Relaxed structures from a DFT study of these cases:
- MoO2Cl2 adsorbed on a full inhibitor layer of butylphosphonic acid (bound by BuPO3H2 + H* → PC4H10O3* + H2; 5.1 per nm²) on Si(100)-(2×1), with one H on each dimer atom
- the reaction [C4H9O3P]H* + MoO2Cl2 → [C4H9O3P]MoO2Cl* + HCl at a full inhibitor layer of butylphosphonic acid (bound by BuPO3H2 + H* → PC4H10O3* + H2; 5.1 per nm²) on Si(100)-(2×1), with one H on each dimer atom
- the reaction Si-H* + MoO2Cl2 → Si-Cl* + MoHO2Cl at a full inhibitor layer of butylphosphonic acid (bound by BuPO3H2 + H* → PC4H10O3* + H2; 5.1 per nm²) on Si(100)-(2×1), with one H on each dimer atom
- the reaction Si-H* + MoO2Cl2 → Si-MoO2Cl* + HCl at a full inhibitor layer of butylphosphonic acid (bound by BuPO3H2 + H* → PC4H10O3* + H2; 5.1 per nm²) on Si(100)-(2×1), with one H on each dimer atom
- MoO2Cl2 adsorbed on a full inhibitor layer of butylphosphonic acid (bound by BuPO3H2 + H* → PC4H10O3* + H2; 5.1 per nm²), less one molecule per cell, on Si(100)-(2×1), with one H on each dimer atom
- the reaction Si-H* + MoO2Cl2 → Si-Cl* + MoHO2Cl at a full inhibitor layer of butylphosphonic acid (bound by BuPO3H2 + H* → PC4H10O3* + H2; 5.1 per nm²), less one molecule per cell, on Si(100)-(2×1), with one H on each dimer atom
- the reaction Si-H* + MoO2Cl2 → Si-MoO2Cl* + HCl at a full inhibitor layer of butylphosphonic acid (bound by BuPO3H2 + H* → PC4H10O3* + H2; 5.1 per nm²), less one molecule per cell, on Si(100)-(2×1), with one H on each dimer atom

They can include metastable forms and reference structures, such as a clean host or a free molecule. Learned potentials proposed many of the starting structures, and made any amorphous part.

A slab (C20H69O15P5Si56), relaxed in r2SCAN+rVV10 with the first 32 atoms held:
165
Lattice="10.8715 0 0 0 10.8715 0 0 0 32.5" pbc="T T F"
H 0.806 0.806 6.005
H 6.239 0.804 6
H 1.912 1.912 6.005
H 7.35 1.914 6
H 3.524 3.524 6.005
H 8.957 3.522 6
H 4.63 4.63 6.005
H 10.068 4.632 6
H 0.804 6.239 6
H 6.242 6.242 6.005
H 7.348 7.348 6.005
H 1.914 7.35 6
H 3.522 8.957 6
H 8.959 8.959 6.005
H 4.632 10.068 6
H 10.066 10.066 6.005
Si 0 0 6.928
Si 5.436 0 6.928
Si 2.718 2.718 6.928
Si 8.154 2.718 6.928
Si 0 5.436 6.928
Si 5.436 5.436 6.928
Si 2.718 8.154 6.928
Si 8.154 8.154 6.928
Si 4.077 1.359 8.287
Si 9.513 1.359 8.287
Si 1.359 4.077 8.287
Si 6.795 4.077 8.287
Si 4.077 6.795 8.287
Si 9.513 6.795 8.287
Si 1.359 9.513 8.287
Si 6.795 9.513 8.287
Si 8.127 0.032 9.64
Si 5.455 2.702 9.647
Si 10.847 2.74 9.642
Si 2.708 5.449 9.648
Si 8.167 5.417 9.649
Si 0.022 8.123 9.635
Si 5.413 8.176 9.644
Si 2.747 10.848 9.64
Si 1.372 1.365 10.91
Si 6.778 6.792 10.935
Si 9.507 9.507 10.895
Si 4.093 4.082 10.95
Si 6.796 1.377 11.082
Si 9.497 4.066 11.078
Si 1.356 6.78 11.067
Si 4.089 9.52 11.082
Si 8.134 8.174 12.226
Si 0.006 10.86 12.193
Si 2.727 2.713 12.253
Si 5.453 5.432 12.305
Si 2.72 8.14 12.448
Si 5.445 0.025 12.482
Si 8.144 2.727 12.506
Si 10.865 5.415 12.461
Si 9.592 1.257 13.675
Si 4.04 1.453 13.75
Si 1.406 3.986 13.728
Si 9.436 6.866 13.671
Si 6.866 9.477 13.734
Si 1.299 9.567 13.669
Si 6.74 4.148 13.831
Si 4.101 6.727 13.752
Si 2.235 0.48 14.875
Si 0.493 2.156 14.911
Si 7.635 6.046 14.945
Si 5.875 7.721 14.923
Si 10.417 8.607 14.902
Si 8.743 10.307 14.901
Si 4.916 3.241 15.008
Si 3.197 4.9 14.954
O 7.916 2.294 16.292
H 0.021 2.463 16.279
H 10.783 8.241 16.302
H 5.184 3.003 16.445
O 5.387 8.269 16.434
O 2.77 10.803 16.377
O 6.048 0.596 16.458
O 2.732 5.239 16.548
O 8.2 5.997 16.527
O 8.474 10.716 16.515
H 8.586 2.843 16.794
P 7.4 0.946 16.933
O 2.407 2.835 17.281
O 9.45 4.014 17.519
O 5.446 6.027 17.553
P 2.334 4.267 17.72
H 0.071 4.314 17.805
P 8.584 5.213 17.824
P 5.118 7.485 17.786
H 1.561 1.739 17.875
P 2.382 10.692 17.873
H 6.417 5.358 18.132
O 1.234 0.814 18.19
O 0.921 4.694 18.206
H 10.411 6.629 18.241
H 2.716 8.555 18.213
O 1.892 9.293 18.222
O 3.717 7.726 18.281
H 4.693 10.68 18.309
O 7.278 4.805 18.533
H 7.259 8.25 18.476
H 9.615 1.872 18.631
C 7.595 1.096 18.706
H 3.956 1.343 18.675
C 3.832 0.262 18.807
C 9.497 6.405 18.796
H 8.923 7.332 18.836
H 4.369 4.286 18.895
C 6.268 8.248 18.94
H 7.042 2.002 18.986
H 5.97 9.296 19.019
H 9.517 0.184 19.063
C 3.354 4.605 19.142
H 7.069 0.248 19.151
C 9.035 1.154 19.215
H 3.385 5.688 19.28
H 2.785 2.818 20.234
H 10.195 4.883 20.17
C 9.836 5.917 20.205
H 6.558 6.546 20.241
H 0.95 6.721 20.265
C 6.285 7.603 20.324
C 3.696 10.738 20.28
C 2.839 3.901 20.397
H 3.704 9.646 20.357
H 0.249 2.321 20.605
H 1.815 4.228 20.606
H 2.722 0.192 20.665
H 5.771 0.201 20.733
C 9.1 1.554 20.684
H 5.271 7.627 20.743
H 8.615 2.53 20.806
H 8.928 5.909 20.817
H 10.595 7.84 20.817
C 0.031 6.789 20.858
H 8.257 8.276 20.862
H 0.146 0.644 21.121
H 4.736 1.546 21.13
C 4.795 0.453 21.156
C 10.531 1.619 21.199
H 8.516 0.844 21.285
C 7.245 8.301 21.282
H 4.745 3.879 21.397
H 6.978 9.36 21.357
C 3.714 4.186 21.612
H 3.751 5.268 21.781
H 10.573 1.939 22.242
C 0.296 6.38 22.3
H 0.585 5.327 22.357
H 7.521 6.617 22.622
H 4.857 9.739 22.627
C 4.723 10.823 22.59
H 3.122 2.404 22.691
H 1.096 6.971 22.75
C 7.246 7.674 22.668
C 3.206 3.479 22.861
H 10.272 6.506 22.914
H 3.754 0.177 23.042
H 2.214 3.842 23.139
H 6.255 7.734 23.125
H 5.496 0.404 23.214
H 7.951 8.174 23.335
H 3.869 3.631 23.714

A slab (C20Cl2H69MoO17P5Si56), relaxed in r2SCAN+rVV10 with the first 32 atoms held:
170
Lattice="10.8715 0 0 0 10.8715 0 0 0 32.5" pbc="T T F"
H 0.806 0.806 6.005
H 6.239 0.804 6
H 1.912 1.912 6.005
H 7.35 1.914 6
H 3.524 3.524 6.005
H 8.957 3.522 6
H 4.63 4.63 6.005
H 10.068 4.632 6
H 0.804 6.239 6
H 6.242 6.242 6.005
H 7.348 7.348 6.005
H 1.914 7.35 6
H 3.522 8.957 6
H 8.959 8.959 6.005
H 4.632 10.068 6
H 10.066 10.066 6.005
Si 0 0 6.928
Si 5.436 0 6.928
Si 2.718 2.718 6.928
Si 8.154 2.718 6.928
Si 0 5.436 6.928
Si 5.436 5.436 6.928
Si 2.718 8.154 6.928
Si 8.154 8.154 6.928
Si 4.077 1.359 8.287
Si 9.513 1.359 8.287
Si 1.359 4.077 8.287
Si 6.795 4.077 8.287
Si 4.077 6.795 8.287
Si 9.513 6.795 8.287
Si 1.359 9.513 8.287
Si 6.795 9.513 8.287
Si 8.123 0.035 9.644
Si 5.451 2.708 9.647
Si 10.849 2.734 9.646
Si 8.169 5.412 9.644
Si 0.03 8.121 9.626
Si 5.409 8.181 9.645
Si 2.742 10.853 9.64
Si 2.713 5.443 9.653
Si 1.372 1.361 10.927
Si 6.777 6.786 10.922
Si 9.525 9.512 10.879
Si 4.085 4.068 10.971
Si 6.782 1.384 11.083
Si 9.489 4.056 11.075
Si 1.364 6.786 11.061
Si 4.088 9.538 11.082
Si 8.152 8.173 12.184
Si 0.004 10.854 12.212
Si 2.728 2.686 12.293
Si 5.453 5.435 12.302
Si 0.006 5.402 12.433
Si 2.719 8.163 12.443
Si 5.419 0.056 12.497
Si 8.131 2.72 12.512
Si 9.45 6.845 13.624
Si 9.581 1.253 13.685
Si 1.399 3.992 13.727
Si 4.115 6.767 13.734
Si 6.896 9.507 13.659
Si 1.315 9.58 13.702
Si 4.01 1.436 13.848
Si 6.718 4.136 13.833
Si 5.961 7.738 14.82
Si 0.468 2.175 14.919
Si 3.173 4.972 14.927
Si 7.639 6.049 14.877
Si 10.404 8.584 14.851
Si 8.734 10.292 14.9
Si 2.179 0.476 15.007
Si 4.877 3.279 15.041
O 7.761 2.137 16.163
H 10.834 2.472 16.272
O 5.937 0.422 16.383
O 5.773 8.231 16.419
H 5.154 3.014 16.467
O 2.628 5.5 16.464
O 8.012 6.122 16.526
O 8.396 10.624 16.507
H 8.444 2.719 16.593
O 2.482 10.794 16.568
Cl 0.045 7.89 16.757
P 7.268 0.821 16.884
O 2.37 3.105 17.121
O 9.279 4.027 17.127
H 2.949 7.27 17.126
H 10.7 4.422 17.444
O 5.169 6.026 17.527
O 3.53 7.956 17.503
P 2.122 4.505 17.597
P 8.269 5.032 17.623
P 5.036 7.509 17.595
H 1.54 2.1 17.812
H 6.141 4.975 17.787
O 6.915 4.309 17.883
O 0.645 4.858 17.873
P 2.183 0.113 18.095
O 1.148 1.264 18.257
H 4.515 0.011 18.483
H 3.897 1.64 18.51
H 10.289 10.304 18.496
C 7.377 1.001 18.661
O 1.653 9.738 18.745
C 3.701 0.624 18.873
H 9.52 1.203 18.899
H 6.471 1.549 18.938
H 8.654 2.714 18.899
H 8.708 6.958 18.943
H 5.613 9.345 18.938
H 3.968 4.534 19.058
C 2.933 4.873 19.14
C 8.772 5.881 19.111
H 6.734 8.022 19.144
C 5.667 8.262 19.076
H 7.287 10.856 19.064
C 8.605 1.686 19.253
H 9.832 5.669 19.264
H 2.949 5.957 19.272
Mo 10.728 9.383 19.848
O 9.09 8.892 19.926
H 2.187 3.129 20.197
H 6.928 5.834 20.243
H 3.857 8.134 20.241
C 2.205 4.218 20.318
H 1.162 4.543 20.317
C 7.957 5.471 20.344
Cl 0.953 7.369 20.314
C 4.908 7.836 20.333
C 3.577 0.579 20.4
H 7.878 4.382 20.398
H 4.909 6.743 20.416
H 2.639 1.052 20.712
H 4.843 2.284 20.734
H 3.497 10.409 20.727
H 5.675 0.75 20.835
C 8.593 1.699 20.777
H 10.723 1.989 20.989
H 9.799 3.49 20.999
C 4.744 1.256 21.106
H 7.663 2.167 21.128
O 0.099 10.491 21.093
H 8.586 0.672 21.156
C 9.796 2.449 21.333
H 5.588 9.519 21.481
C 8.561 5.995 21.64
H 8.603 7.087 21.608
C 5.512 8.433 21.597
H 3.841 4.161 21.728
C 2.831 4.583 21.659
H 2.943 5.671 21.711
H 9.601 5.659 21.713
H 6.54 8.075 21.711
H 9.807 2.446 22.424
C 4.594 1.262 22.619
H 3.67 8.483 22.741
H 1.77 3.036 22.756
C 1.973 4.107 22.823
H 1.008 4.621 22.818
H 6.731 5.838 22.796
C 4.69 8.101 22.834
H 3.692 1.796 22.924
H 7.783 4.426 22.915
C 7.775 5.518 22.853
H 4.52 0.243 23.007
H 4.621 7.02 22.982
H 5.448 1.742 23.101
H 5.131 8.531 23.735
H 2.452 4.302 23.784
H 8.192 5.909 23.782

A slab (C20ClH68O15P5Si56), relaxed in r2SCAN+rVV10 with the first 32 atoms held:
165
Lattice="10.8715 0 0 0 10.8715 0 0 0 32.5" pbc="T T F"
H 0.806 0.806 6.005
H 6.239 0.804 6
H 1.912 1.912 6.005
H 7.35 1.914 6
H 3.524 3.524 6.005
H 8.957 3.522 6
H 4.63 4.63 6.005
H 10.068 4.632 6
H 0.804 6.239 6
H 6.242 6.242 6.005
H 7.348 7.348 6.005
H 1.914 7.35 6
H 3.522 8.957 6
H 8.959 8.959 6.005
H 4.632 10.068 6
H 10.066 10.066 6.005
Si 0 0 6.928
Si 5.436 0 6.928
Si 2.718 2.718 6.928
Si 8.154 2.718 6.928
Si 0 5.436 6.928
Si 5.436 5.436 6.928
Si 2.718 8.154 6.928
Si 8.154 8.154 6.928
Si 4.077 1.359 8.287
Si 9.513 1.359 8.287
Si 1.359 4.077 8.287
Si 6.795 4.077 8.287
Si 4.077 6.795 8.287
Si 9.513 6.795 8.287
Si 1.359 9.513 8.287
Si 6.795 9.513 8.287
Si 8.131 0.017 9.65
Si 5.454 2.701 9.644
Si 10.847 2.742 9.645
Si 8.169 5.417 9.637
Si 2.702 5.45 9.649
Si 0.029 8.123 9.634
Si 2.74 10.854 9.635
Si 5.414 8.185 9.651
Si 1.37 1.363 10.915
Si 4.073 4.067 10.944
Si 6.797 6.795 10.925
Si 9.527 9.498 10.912
Si 6.778 1.358 11.077
Si 9.487 4.073 11.071
Si 1.366 6.796 11.074
Si 4.083 9.544 11.082
Si 8.174 8.143 12.244
Si 0.014 10.867 12.217
Si 2.731 2.684 12.273
Si 5.44 5.439 12.254
Si 10.87 5.42 12.444
Si 5.409 0.045 12.513
Si 8.125 2.711 12.474
Si 2.721 8.184 12.457
Si 9.58 1.28 13.671
Si 1.387 3.978 13.689
Si 6.678 4.107 13.749
Si 4.144 6.775 13.71
Si 9.474 6.824 13.73
Si 6.876 9.481 13.686
Si 1.324 9.615 13.723
Si 3.994 1.448 13.849
Si 0.45 2.203 14.931
Si 3.141 4.998 14.861
Si 7.641 5.908 14.879
Si 6.015 7.663 14.856
Si 10.398 8.658 14.878
Si 8.703 10.337 14.875
Si 4.856 3.305 15.035
Si 2.184 0.512 15.061
H 10.77 2.578 16.25
O 2.499 5.671 16.302
O 5.977 0.577 16.394
O 7.865 2.267 16.452
H 5.178 3.106 16.466
O 7.921 5.598 16.49
O 5.884 8.078 16.487
O 8.398 10.683 16.487
O 2.579 0.062 16.603
H 2.904 7.288 16.732
O 0.186 5.123 16.887
Cl 0.061 8.411 16.869
P 7.308 0.872 16.961
O 3.442 8.058 17.013
H 8.436 2.776 17.084
H 10.339 4.585 17.365
P 1.645 4.912 17.402
O 2.072 3.493 17.508
P 4.84 7.617 17.565
O 4.891 6.15 17.837
H 1.301 2.173 17.933
P 8.074 5.132 17.97
H 3.849 2.059 18.077
O 9.094 4.028 18.072
P 2.266 0.279 18.158
O 1.026 1.25 18.203
H 5.925 5.24 18.255
H 8.008 7.45 18.317
O 6.714 4.618 18.5
H 9.606 6.805 18.53
H 5.018 9.662 18.644
H 4.549 0.601 18.735
C 7.454 0.886 18.745
C 3.662 1.235 18.768
H 9.485 1.636 18.803
C 8.56 6.638 18.804
H 1.566 6.862 18.78
C 1.854 5.815 18.929
O 2.024 9.902 18.893
C 5.215 8.637 18.967
H 9.366 10.778 18.982
H 6.875 0.043 19.134
H 6.941 1.8 19.069
H 6.294 8.553 19.134
H 2.923 5.795 19.157
C 8.889 0.849 19.27
H 10.86 5.138 19.816
H 4.934 3.271 20.018
H 3.365 8.416 20.026
H 2.544 2.439 20.148
C 1.055 5.165 20.063
C 3.407 1.767 20.178
H 1.364 4.12 20.164
C 4.432 8.297 20.231
C 8.378 6.696 20.316
H 8.273 8.84 20.414
H 4.614 7.253 20.513
H 9.896 8.209 20.525
H 7.323 6.548 20.575
C 4.605 2.519 20.744
H 3.125 0.947 20.848
C 8.946 1.022 20.782
H 8.927 5.877 20.794
H 0.1 1.776 20.879
H 5.445 1.826 20.865
C 8.868 8.035 20.863
H 10.865 0.033 21.024
H 4.731 10.257 21.044
H 8.484 1.98 21.05
H 8.337 0.245 21.263
C 10.375 0.968 21.308
H 0.863 6.896 21.333
C 1.258 5.876 21.396
C 4.828 9.219 21.379
H 2.332 5.982 21.585
H 5.889 9.072 21.619
H 3.49 3.917 21.968
C 4.296 3.186 22.077
H 10.407 1.061 22.396
H 10.403 5.002 22.385
C 8.797 8.122 22.38
H 2.92 9.191 22.39
H 5.168 3.708 22.478
C 0.606 5.122 22.548
H 1.032 4.12 22.645
C 3.971 9 22.617
H 7.777 7.962 22.739
H 9.128 9.1 22.735
H 3.975 2.452 22.821
H 9.432 7.365 22.844
H 4.053 7.971 22.977
H 4.267 9.663 23.432
H 0.744 5.641 23.498

A slab (C20H69O15P5Si56), relaxed in r2SCAN+rVV10 with the first 32 atoms held:
165
Lattice="10.8715 0 0 0 10.8715 0 0 0 32.5" pbc="T T F"
H 0.806 0.806 6.005
H 6.239 0.804 6
H 1.912 1.912 6.005
H 7.35 1.914 6
H 3.524 3.524 6.005
H 8.957 3.522 6
H 4.63 4.63 6.005
H 10.068 4.632 6
H 0.804 6.239 6
H 6.242 6.242 6.005
H 7.348 7.348 6.005
H 1.914 7.35 6
H 3.522 8.957 6
H 8.959 8.959 6.005
H 4.632 10.068 6
H 10.066 10.066 6.005
Si 0 0 6.928
Si 5.436 0 6.928
Si 2.718 2.718 6.928
Si 8.154 2.718 6.928
Si 0 5.436 6.928
Si 5.436 5.436 6.928
Si 2.718 8.154 6.928
Si 8.154 8.154 6.928
Si 4.077 1.359 8.287
Si 9.513 1.359 8.287
Si 1.359 4.077 8.287
Si 6.795 4.077 8.287
Si 4.077 6.795 8.287
Si 9.513 6.795 8.287
Si 1.359 9.513 8.287
Si 6.795 9.513 8.287
Si 8.135 0.025 9.645
Si 5.456 2.705 9.643
Si 10.843 2.737 9.642
Si 8.166 5.414 9.646
Si 2.706 5.459 9.647
Si 0.028 8.127 9.635
Si 5.411 8.174 9.648
Si 2.741 10.847 9.641
Si 1.362 1.36 10.912
Si 4.095 4.092 10.94
Si 6.781 6.787 10.936
Si 9.53 9.513 10.91
Si 6.789 1.368 11.072
Si 9.493 4.065 11.076
Si 1.367 6.801 11.073
Si 4.077 9.514 11.083
Si 2.719 2.724 12.224
Si 8.159 8.157 12.214
Si 0.023 10.86 12.238
Si 5.444 5.438 12.311
Si 0.002 5.425 12.436
Si 5.427 0.023 12.469
Si 8.134 2.711 12.494
Si 2.72 8.159 12.489
Si 9.568 1.257 13.694
Si 4.003 1.455 13.722
Si 1.405 4 13.689
Si 9.469 6.855 13.671
Si 6.865 9.463 13.688
Si 6.72 4.115 13.812
Si 4.106 6.732 13.784
Si 1.318 9.589 13.757
Si 2.207 0.567 14.95
Si 0.455 2.219 14.886
Si 7.655 5.998 14.879
Si 5.955 7.677 14.891
Si 10.407 8.602 14.919
Si 8.717 10.285 14.888
Si 4.886 3.222 15.005
Si 3.162 4.91 14.961
H 0.012 2.609 16.242
H 10.724 8.255 16.335
H 5.172 2.827 16.405
O 2.73 0.314 16.516
O 7.999 2.129 16.45
O 2.669 5.325 16.509
O 8.091 5.957 16.504
O 5.814 8.095 16.507
O 8.42 10.555 16.503
O 0.214 5.253 16.771
H 8.459 2.836 16.994
H 10.326 4.717 17.142
O 3.434 8.202 17.225
O 6.163 0.563 17.284
P 7.612 0.826 17.254
P 1.553 4.983 17.558
P 4.848 7.813 17.719
P 7.97 5.136 17.83
H 2.896 8.895 17.797
O 9.011 4.048 17.854
O 6.548 4.537 17.946
P 2.299 0.374 18.033
H 5.819 5.282 18.024
O 0.937 1.136 18.136
H 1.082 2.137 18.096
O 1.626 3.604 18.11
O 4.936 6.39 18.177
H 3.541 2.338 18.309
H 1.447 7.182 18.363
O 2.17 9.855 18.569
H 5.176 9.952 18.65
H 4.505 0.939 18.708
H 9.438 1.311 18.679
C 8.448 0.875 18.84
C 3.519 1.387 18.847
C 1.691 6.227 18.831
H 7.499 7.16 18.901
H 9.205 6.762 19.021
C 5.392 8.941 18.996
H 6.486 8.884 19.022
H 2.741 6.277 19.13
C 8.197 6.349 19.116
H 8.621 10.703 19.126
H 7.358 2.591 19.587
H 10.744 5.42 19.717
C 7.682 1.605 19.936
C 0.782 5.941 20.036
H 6.769 1.043 20.159
C 3.178 1.628 20.319
H 3.714 8.724 20.336
H 2.157 2.013 20.406
C 4.807 8.653 20.377
H 4.045 3.585 20.458
H 6.915 5.385 20.549
C 7.938 5.778 20.51
H 0.46 6.899 20.458
H 1.757 4.156 20.702
H 8.604 4.927 20.695
H 5.047 7.625 20.674
H 5.173 2.289 20.769
H 3.193 0.679 20.866
H 9.384 2.388 20.978
C 4.148 2.615 20.959
C 1.448 5.114 21.127
H 5.086 10.65 21.12
C 8.516 1.757 21.203
H 7.494 7.691 21.367
C 5.336 9.628 21.424
H 6.432 9.583 21.442
H 8.922 0.779 21.487
H 2.365 5.62 21.454
C 8.123 6.825 21.6
H 9.158 7.183 21.582
H 10.491 4.355 22.013
H 7.293 3.31 22.1
C 0.523 4.892 22.315
C 7.721 2.339 22.363
C 3.927 2.764 22.456
H 6.89 1.682 22.635
H 2.91 3.096 22.674
H 0.209 5.844 22.753
H 3.693 9.446 22.823
C 4.782 9.352 22.813
H 4.617 3.488 22.895
H 4.077 1.809 22.968
H 6.741 5.955 23.025
C 7.78 6.297 22.985
H 1.004 4.31 23.103
H 5.03 8.338 23.138
H 8.343 2.477 23.249
H 8.416 5.45 23.252
H 5.184 10.047 23.552
H 7.907 7.066 23.748

A slab (C20H69O15P5Si56), relaxed in r2SCAN+rVV10 with the first 32 atoms held:
165
Lattice="10.8715 0 0 0 10.8715 0 0 0 32.5" pbc="T T F"
H 0.806 0.806 6.005
H 6.239 0.804 6
H 1.912 1.912 6.005
H 7.35 1.914 6
H 3.524 3.524 6.005
H 8.957 3.522 6
H 4.63 4.63 6.005
H 10.068 4.632 6
H 0.804 6.239 6
H 6.242 6.242 6.005
H 7.348 7.348 6.005
H 1.914 7.35 6
H 3.522 8.957 6
H 8.959 8.959 6.005
H 4.632 10.068 6
H 10.066 10.066 6.005
Si 0 0 6.928
Si 5.436 0 6.928
Si 2.718 2.718 6.928
Si 8.154 2.718 6.928
Si 0 5.436 6.928
Si 5.436 5.436 6.928
Si 2.718 8.154 6.928
Si 8.154 8.154 6.928
Si 4.077 1.359 8.287
Si 9.513 1.359 8.287
Si 1.359 4.077 8.287
Si 6.795 4.077 8.287
Si 4.077 6.795 8.287
Si 9.513 6.795 8.287
Si 1.359 9.513 8.287
Si 6.795 9.513 8.287
Si 8.129 0.031 9.644
Si 5.456 2.701 9.643
Si 10.846 2.74 9.642
Si 8.169 5.417 9.649
Si 2.705 5.454 9.65
Si 0.021 8.126 9.635
Si 5.412 8.174 9.643
Si 2.744 10.848 9.641
Si 1.366 1.364 10.911
Si 4.095 4.083 10.942
Si 6.779 6.791 10.934
Si 9.512 9.509 10.904
Si 6.793 1.378 11.082
Si 9.5 4.069 11.079
Si 1.353 6.788 11.072
Si 4.082 9.513 11.079
Si 2.72 2.723 12.24
Si 8.138 8.169 12.227
Si 0.011 10.859 12.21
Si 5.459 5.422 12.298
Si 5.435 0.02 12.47
Si 8.142 2.731 12.503
Si 10.864 5.422 12.465
Si 2.717 8.142 12.461
Si 9.586 1.268 13.678
Si 4.021 1.45 13.725
Si 1.412 3.995 13.725
Si 4.107 6.708 13.741
Si 9.428 6.862 13.683
Si 6.862 9.477 13.723
Si 1.304 9.575 13.701
Si 6.741 4.147 13.835
Si 2.223 0.513 14.901
Si 0.476 2.188 14.911
Si 5.868 7.719 14.907
Si 10.403 8.612 14.9
Si 8.732 10.32 14.902
Si 4.925 3.208 15.002
Si 3.212 4.885 14.965
Si 7.641 6.032 14.981
H 10.845 2.551 16.254
H 10.75 8.252 16.304
O 2.787 0.066 16.416
H 5.213 2.865 16.418
O 5.289 8.335 16.367
O 2.77 5.253 16.549
O 8.245 5.904 16.538
O 8.514 10.66 16.524
O 7.957 2.245 16.57
H 8.617 2.837 17.032
O 6.182 0.544 17.195
P 7.617 0.87 17.268
O 2.284 2.885 17.343
O 5.481 6.149 17.559
P 2.32 4.325 17.744
P 5.109 7.595 17.748
O 9.45 4.029 17.774
H 1.334 1.705 17.855
H 0.091 4.419 17.948
P 8.591 5.26 17.923
P 2.257 10.7 17.867
O 1.024 0.77 18.084
H 2.835 8.474 18.124
O 1.844 9.271 18.083
O 0.946 4.881 18.22
H 6.434 5.477 18.209
H 10.371 6.774 18.237
O 3.687 7.749 18.27
H 4.525 0.069 18.415
H 7.212 8.445 18.383
O 7.263 4.934 18.638
H 9.36 1.277 18.818
H 4.401 4.31 18.838
C 9.471 6.539 18.812
H 8.853 7.439 18.812
C 3.597 0.332 18.931
C 8.337 0.896 18.909
H 3.584 1.426 18.93
C 6.224 8.455 18.855
H 5.918 9.505 18.856
C 3.401 4.644 19.124
H 8.424 10.726 19.237
H 3.45 5.727 19.255
H 7.333 2.718 19.492
C 7.522 1.721 19.901
H 6.538 1.255 20.037
C 9.843 6.138 20.242
H 0.92 7.03 20.202
H 2.953 2.873 20.277
H 10.23 5.113 20.254
H 6.619 6.849 20.252
C 6.268 7.887 20.272
H 3.691 9.543 20.296
C 3.527 10.625 20.346
C 2.943 3.959 20.409
H 1.907 4.233 20.634
H 1.397 10.398 20.568
H 5.254 7.86 20.686
C 0.025 7.068 20.834
H 10.542 8.104 20.787
H 8.18 8.734 20.769
H 4.364 0.167 20.922
H 8.944 6.138 20.868
C 2.223 0.012 21.097
H 1.997 1.084 21.095
H 9.213 2.302 21.083
C 8.223 1.861 21.247
C 7.166 8.713 21.186
H 6.816 9.752 21.186
H 4.886 4.172 21.298
C 3.84 4.327 21.585
H 8.397 0.867 21.676
H 7.284 3.726 21.809
H 3.736 5.399 21.791
C 7.428 2.722 22.218
H 0.758 5.678 22.327
C 0.375 6.7 22.269
H 6.437 2.295 22.399
H 2.521 9.302 22.545
C 2.287 10.37 22.529
H 7.53 7.136 22.631
C 7.207 8.18 22.61
H 3.671 2.451 22.652
H 1.138 7.363 22.679
C 3.523 3.519 22.835
H 10.37 6.763 22.918
H 3.065 0.013 23.099
H 2.483 3.658 23.141
H 6.218 8.228 23.072
H 1.34 10.513 23.053
H 7.93 2.82 23.182
H 7.896 8.754 23.234
H 4.16 3.804 23.673
